Relaxed structures from a DFT study of Hf on Si's site next to P on Si's site in Si3N4 (P63/m)

They can include metastable forms, forms that only their symmetry keeps from distorting, and reference structures, such as a clean host or a free molecule. Many lattices were held, and may come from another functional. Learned potentials proposed many of the starting structures, and made any amorphous part.

A supercell with the defect (1 Hf, 48 N, 1 P and 34 Si atoms, charge -1), relaxed in r2SCAN:
84
Lattice="3.8027 -6.5865 -5.8122 3.8027 6.5865 -5.8122 7.6055 0 5.8122" pbc="T T T"
N 6.252 -1.962 -9.449
N 6.601 2.176 -9.422
N 10.027 -0.071 -9.231
Si 5.401 -1.54 -7.997
Si 10.051 -1.161 -7.946
Si 7.379 2.704 -7.948
Si 5.145 1.135 -6.553
Si 7.819 -2.621 -6.539
N 6.233 -1.931 -6.526
N 10.095 -0.277 -6.498
Si 9.839 1.424 -6.519
N 6.567 2.112 -6.539
N 5.184 -4.601 -5.076
Si 3.593 -3.914 -5.079
N 3.818 -2.198 -5.065
N 11.432 -2.238 -5.09
N 8.618 -2.145 -5.068
Si 5.395 -1.499 -5.073
Si 13.021 -1.538 -5.096
N 5.172 0.214 -5.086
N 12.846 0.19 -5.086
N 8.912 1.532 -5.062
Si 7.434 2.382 -5.08
N 8.026 3.968 -5.105
N 4.888 4.398 -5.097
Si 10.058 -1.195 -5.049
N 3.785 2.223 -3.654
Si 4.055 3.942 -3.669
Si 6 -4.981 -3.566
N 7.573 -4.307 -3.583
Si 7.808 -2.624 -3.606
N 6.225 -1.902 -3.607
N 10.095 -0.287 -3.584
Si 12.812 1.128 -3.629
Si 5.13 1.163 -3.631
Si 9.845 1.405 -3.619
N 6.571 2.111 -3.623
N 11.415 2.14 -3.617
Si 2.391 -1.113 -2.251
N 7.627 4.372 -2.265
Si 11.165 -3.93 -2.208
N 8.656 -2.201 -2.161
N 11.421 -2.228 -2.156
Si 5.381 -1.435 -2.152
N 12.813 0.178 -2.183
N 5.127 0.255 -2.182
N 8.978 1.928 -2.205
Si 7.392 2.641 -2.195
N 4.835 4.433 -2.179
Si 9.216 5.112 -2.202
N 5.167 -4.555 -2.096
N 3.787 -2.151 -2.106
Si 10.053 -1.199 -2.148
N 2.376 -0.06 -0.943
N 6.335 -1.794 -0.773
Si 2.193 1.617 -0.78
N 11.4 2.2 -0.75
N 3.772 2.286 -0.772
Si 8.994 -5.448 -0.729
N 7.604 -4.436 -0.735
N 10.397 -4.426 -0.727
Si 7.826 -2.717 -0.708
N 10.02 -0.211 -0.734
Si 5.098 1.171 -0.699
Si 9.821 1.515 -0.744
N 6.566 2.149 -0.736
Si 11.661 3.928 -0.714
N 10.051 4.627 -0.746
P 5.838 -2.479 0.711
N 8.699 -2.244 0.72
Si 10.041 -1.162 0.703
Hf 2.942 -1.031 0.712
N 4.86 0.257 0.717
N 8.975 1.964 0.693
Si 7.383 2.639 0.71
N 9.978 -0.188 2.11
Si 5.098 1.156 2.142
Si 9.809 1.542 2.15
N 6.557 2.138 2.149
Si 7.846 -2.727 2.162
N 6.336 -1.845 2.212
N 8.661 -2.213 3.615
N 5.195 0.228 3.627
N 8.961 2.037 3.574

A supercell with the defect (1 Hf, 48 N, 1 P and 34 Si atoms, charge -1), relaxed in HSE06:
84
Lattice="3.8027 -6.5865 -5.8122 3.8027 6.5865 -5.8122 7.6055 0 5.8122" pbc="T T T"
N 6.251 -1.965 -9.451
N 6.6 2.177 -9.424
N 10.034 -0.07 -9.232
Si 5.401 -1.543 -7.998
Si 10.052 -1.159 -7.946
Si 7.378 2.704 -7.949
Si 5.144 1.134 -6.553
Si 7.82 -2.62 -6.539
N 6.232 -1.933 -6.527
N 10.092 -0.274 -6.497
Si 9.839 1.427 -6.518
N 6.565 2.113 -6.54
N 5.184 -4.601 -5.075
Si 3.592 -3.913 -5.081
N 3.818 -2.198 -5.066
N 11.431 -2.237 -5.091
N 8.618 -2.145 -5.068
Si 5.395 -1.501 -5.073
Si 13.021 -1.54 -5.097
N 5.174 0.213 -5.086
N 12.846 0.188 -5.085
N 8.912 1.535 -5.061
Si 7.432 2.385 -5.081
N 8.025 3.971 -5.104
N 4.889 4.398 -5.095
Si 10.058 -1.193 -5.049
N 3.786 2.223 -3.653
Si 4.056 3.941 -3.668
Si 6 -4.979 -3.565
N 7.574 -4.306 -3.582
Si 7.809 -2.623 -3.606
N 6.224 -1.904 -3.607
N 10.092 -0.285 -3.584
Si 12.811 1.127 -3.629
Si 5.13 1.162 -3.631
Si 9.846 1.408 -3.619
N 6.569 2.113 -3.624
N 11.417 2.139 -3.617
Si 2.395 -1.112 -2.252
N 7.626 4.373 -2.266
Si 11.163 -3.929 -2.209
N 8.657 -2.198 -2.161
N 11.421 -2.228 -2.156
Si 5.382 -1.439 -2.151
N 12.814 0.177 -2.183
N 5.133 0.253 -2.18
N 8.977 1.93 -2.204
Si 7.391 2.643 -2.196
N 4.835 4.435 -2.179
Si 9.216 5.109 -2.203
N 5.165 -4.557 -2.097
N 3.788 -2.152 -2.106
Si 10.055 -1.197 -2.148
N 2.384 -0.06 -0.941
N 6.332 -1.807 -0.771
Si 2.194 1.618 -0.78
N 11.4 2.2 -0.75
N 3.772 2.288 -0.775
Si 8.994 -5.45 -0.729
N 7.606 -4.437 -0.735
N 10.396 -4.425 -0.727
Si 7.83 -2.718 -0.71
N 10.021 -0.21 -0.735
Si 5.097 1.172 -0.699
Si 9.82 1.517 -0.744
N 6.565 2.152 -0.738
Si 11.662 3.927 -0.712
N 10.05 4.624 -0.747
P 5.838 -2.488 0.711
N 8.697 -2.241 0.721
Si 10.042 -1.162 0.703
Hf 2.944 -1.029 0.713
N 4.862 0.26 0.717
N 8.973 1.963 0.694
Si 7.381 2.641 0.71
N 9.983 -0.187 2.11
Si 5.096 1.157 2.143
N 6.554 2.141 2.149
Si 7.851 -2.728 2.165
N 6.334 -1.859 2.211
Si 9.809 1.542 2.151
N 8.663 -2.21 3.618
N 5.2 0.226 3.626
N 8.959 2.034 3.576

A supercell with the defect (1 Hf, 48 N, 1 P and 34 Si atoms, charge -1), relaxed in PBEsol:
84
Lattice="3.8027 -6.5865 -5.8122 3.8027 6.5865 -5.8122 7.6055 0 5.8122" pbc="T T T"
N 6.266 -1.972 -9.451
N 6.584 2.173 -9.422
N 10.028 -0.061 -9.236
Si 5.41 -1.561 -7.998
Si 10.066 -1.15 -7.948
Si 7.358 2.708 -7.948
Si 5.131 1.118 -6.555
Si 7.838 -2.625 -6.538
N 6.244 -1.945 -6.525
N 10.112 -0.261 -6.499
Si 9.828 1.441 -6.517
N 6.546 2.109 -6.542
N 5.174 -4.587 -5.074
Si 3.573 -3.912 -5.079
N 3.817 -2.198 -5.061
N 11.433 -2.238 -5.091
N 8.633 -2.14 -5.068
Si 13.029 -1.554 -5.097
Si 5.403 -1.518 -5.071
N 5.167 0.198 -5.086
N 12.842 0.175 -5.086
N 8.884 1.51 -5.063
Si 7.409 2.382 -5.081
N 8.018 3.966 -5.107
N 4.916 4.403 -5.097
Si 10.07 -1.179 -5.049
N 3.785 2.225 -3.655
Si 4.078 3.941 -3.671
Si 5.991 -4.965 -3.567
N 7.576 -4.31 -3.584
Si 7.824 -2.626 -3.608
N 6.234 -1.915 -3.603
N 10.111 -0.271 -3.583
Si 5.117 1.148 -3.632
Si 12.799 1.114 -3.629
Si 9.835 1.422 -3.624
N 6.551 2.11 -3.62
N 11.412 2.142 -3.62
Si 2.403 -1.101 -2.25
N 7.631 4.371 -2.271
Si 11.145 -3.93 -2.207
N 8.674 -2.197 -2.164
N 11.423 -2.231 -2.153
N 5.119 0.239 -2.181
N 12.807 0.16 -2.184
N 8.966 1.939 -2.207
Si 7.374 2.644 -2.195
N 4.852 4.433 -2.178
Si 9.227 5.095 -2.205
N 5.156 -4.54 -2.096
N 3.788 -2.15 -2.1
Si 5.389 -1.453 -2.146
Si 10.068 -1.184 -2.147
N 2.374 -0.05 -0.935
N 6.347 -1.797 -0.761
Si 2.186 1.632 -0.776
N 11.4 2.202 -0.752
N 3.775 2.282 -0.771
Si 8.98 -5.462 -0.728
N 7.601 -4.433 -0.736
N 10.381 -4.431 -0.726
Si 7.846 -2.715 -0.716
N 10.025 -0.195 -0.734
Si 5.091 1.154 -0.698
Si 9.813 1.533 -0.746
N 6.553 2.143 -0.736
Si 11.682 3.926 -0.711
N 10.064 4.615 -0.748
P 5.838 -2.513 0.711
N 8.712 -2.245 0.718
Si 10.049 -1.15 0.703
Hf 2.957 -1.02 0.713
N 4.856 0.227 0.717
N 8.965 1.975 0.693
Si 7.366 2.641 0.711
N 9.98 -0.173 2.111
Si 5.088 1.138 2.142
N 6.543 2.13 2.149
Si 7.865 -2.727 2.165
N 6.347 -1.849 2.202
Si 9.803 1.558 2.151
N 8.679 -2.213 3.616
N 5.192 0.213 3.626
N 8.953 2.05 3.576

A supercell with the defect (1 Hf, 48 N, 1 P and 34 Si atoms, charge -1), relaxed in RPBE:
84
Lattice="3.8027 -6.5865 -5.8122 3.8027 6.5865 -5.8122 7.6055 0 5.8122" pbc="T T T"
N 6.266 -1.966 -9.451
N 6.59 2.169 -9.421
N 10.009 -0.063 -9.235
Si 5.41 -1.557 -7.998
Si 10.062 -1.151 -7.947
Si 7.361 2.709 -7.946
Si 5.133 1.12 -6.555
Si 7.835 -2.624 -6.537
N 6.245 -1.937 -6.524
N 10.113 -0.264 -6.499
Si 9.829 1.438 -6.516
N 6.549 2.108 -6.541
N 5.174 -4.591 -5.074
Si 3.576 -3.914 -5.078
N 3.818 -2.198 -5.06
N 11.435 -2.24 -5.092
N 8.63 -2.137 -5.068
Si 13.03 -1.55 -5.098
Si 5.403 -1.514 -5.071
N 5.168 0.2 -5.086
N 12.848 0.178 -5.086
N 8.88 1.494 -5.062
Si 7.413 2.376 -5.081
N 8.021 3.96 -5.108
N 4.908 4.402 -5.097
Si 10.07 -1.182 -5.049
N 3.783 2.225 -3.655
Si 4.073 3.942 -3.67
Si 5.99 -4.967 -3.565
N 7.576 -4.311 -3.586
Si 7.822 -2.625 -3.609
N 6.236 -1.908 -3.602
N 10.112 -0.275 -3.582
Si 12.803 1.116 -3.629
Si 5.117 1.15 -3.631
Si 9.835 1.417 -3.624
N 6.553 2.109 -3.62
N 11.411 2.141 -3.619
Si 2.396 -1.102 -2.251
N 7.631 4.372 -2.275
Si 11.148 -3.932 -2.208
N 8.671 -2.198 -2.165
N 11.424 -2.232 -2.151
N 5.119 0.242 -2.18
N 12.812 0.163 -2.184
N 8.965 1.935 -2.208
Si 7.376 2.643 -2.196
N 4.848 4.434 -2.178
Si 9.227 5.099 -2.207
N 5.158 -4.538 -2.093
N 3.787 -2.147 -2.098
Si 5.39 -1.449 -2.146
Si 10.066 -1.188 -2.147
N 2.352 -0.052 -0.936
N 6.355 -1.776 -0.761
Si 2.184 1.63 -0.777
N 11.397 2.2 -0.752
N 3.774 2.281 -0.768
Si 8.983 -5.46 -0.729
N 7.601 -4.433 -0.737
N 10.387 -4.435 -0.726
Si 7.842 -2.714 -0.715
N 10.018 -0.199 -0.734
Si 5.094 1.156 -0.696
Si 9.812 1.528 -0.747
N 6.557 2.14 -0.736
Si 11.677 3.925 -0.711
N 10.064 4.621 -0.75
P 5.842 -2.507 0.71
N 8.713 -2.249 0.718
Si 10.047 -1.152 0.703
Hf 2.952 -1.023 0.712
N 4.869 0.226 0.717
N 8.964 1.969 0.692
Si 7.369 2.639 0.71
N 9.971 -0.176 2.11
Si 5.092 1.14 2.14
N 6.548 2.127 2.148
Si 7.862 -2.726 2.164
N 6.355 -1.83 2.2
Si 9.801 1.555 2.15
N 8.676 -2.216 3.616
N 5.195 0.216 3.625
N 8.954 2.05 3.575
